Relaxed structures from a DFT study of gaseous Ni(CO)2(NMe3); name: dicarbonyl(trimethylamine)nickel

They can include metastable forms and fragments. An ion may have rearranged or come apart. Learned potentials proposed many of the starting structures.

The neutral form of Ni(CO)2(NMe3) (5 C, 9 H, 1 N, 1 Ni and 2 O atoms, singlet), relaxed in ωB97X-D3(BJ):
18
pbc="F F F"
Ni 0.677 1.33 -0.592
C 1.314 1.337 -2.24
O 1.764 1.451 -3.289
C 0.832 2.754 0.442
O 0.988 3.733 1.022
C -1.284 -0.026 1.116
N -0.227 -0.375 0.155
C -0.795 -1.193 -0.927
C 0.845 -1.116 0.834
H -1.756 -0.935 1.538
H -2.054 0.576 0.614
H -0.856 0.571 1.932
H -1.559 -0.614 -1.463
H -1.258 -2.117 -0.528
H -0.003 -1.464 -1.637
H 0.463 -2.059 1.275
H 1.639 -1.357 0.114
H 1.271 -0.495 1.634

The cation of Ni(CO)2(NMe3) (5 C, 9 H, 1 N, 1 Ni and 2 O atoms, charge +1, doublet), relaxed in ωB97X-D3(BJ):
18
pbc="F F F"
Ni 0.88 1.234 -0.039
C 2.28 0.64 -1.24
O 3.079 0.271 -1.94
C 1.43 3.023 0.386
O 1.757 4.069 0.63
C -1.446 0.131 1.024
N -0.368 -0.314 0.107
C -0.947 -0.658 -1.212
C 0.315 -1.497 0.68
H -2.192 -0.669 1.166
H -1.955 1.011 0.602
H -1.02 0.39 2.004
H -1.44 0.224 -1.645
H -1.689 -1.467 -1.107
H -0.151 -0.995 -1.891
H -0.401 -2.323 0.823
H 1.11 -1.833 0
H 0.758 -1.238 1.652

The anion of Ni(CO)2(NMe3) (5 C, 9 H, 1 N, 1 Ni and 2 O atoms, charge -1, doublet), relaxed in ωB97X-D3(BJ):
18
pbc="F F F"
Ni 0.757 1.425 -0.615
C 1.374 1.18 -2.232
O 1.791 1.04 -3.328
C 0.734 2.727 0.551
O 0.721 3.626 1.318
C -1.216 0.032 1.126
N -0.201 -0.354 0.151
C -0.812 -1.081 -0.958
C 0.838 -1.161 0.783
H -1.737 -0.858 1.549
H -1.952 0.69 0.643
H -0.743 0.599 1.94
H -1.544 -0.431 -1.457
H -1.32 -2.01 -0.608
H -0.039 -1.343 -1.693
H 0.423 -2.104 1.208
H 1.611 -1.402 0.04
H 1.313 -0.576 1.583

The neutral form of Ni(CO)(NMe3) (4 C, 9 H, 1 N, 1 Ni and 1 O atoms, singlet), relaxed in ωB97X-D3(BJ):
16
pbc="F F F"
Ni 1.074 -1.369 -0.316
C 2.099 -2.679 -0.622
O 2.797 -3.573 -0.832
C 0.623 1.241 0.719
N -0.138 0.177 0.042
C -0.669 0.68 -1.237
C -1.247 -0.269 0.902
H -0.027 2.113 0.93
H 1.458 1.561 0.082
H 1.031 0.86 1.664
H -1.348 1.539 -1.069
H -1.223 -0.12 -1.747
H 0.16 0.997 -1.883
H -1.803 -1.073 0.402
H -1.938 0.571 1.117
H -0.848 -0.657 1.849

The cation of Ni(CO)(NMe3) (4 C, 9 H, 1 N, 1 Ni and 1 O atoms, charge +1, doublet), relaxed in ωB97X-D3(BJ):
16
pbc="F F F"
Ni 1.044 -1.325 -0.307
C 2.19 -2.782 -0.648
O 2.873 -3.65 -0.852
C 0.621 1.257 0.724
N -0.144 0.183 0.043
C -0.682 0.687 -1.245
C -1.26 -0.267 0.912
H -0.031 2.122 0.932
H 1.45 1.587 0.082
H 1.023 0.882 1.675
H -1.358 1.542 -1.071
H -1.244 -0.11 -1.751
H 0.145 1.017 -1.89
H -1.823 -1.067 0.41
H -1.945 0.57 1.123
H -0.86 -0.645 1.864
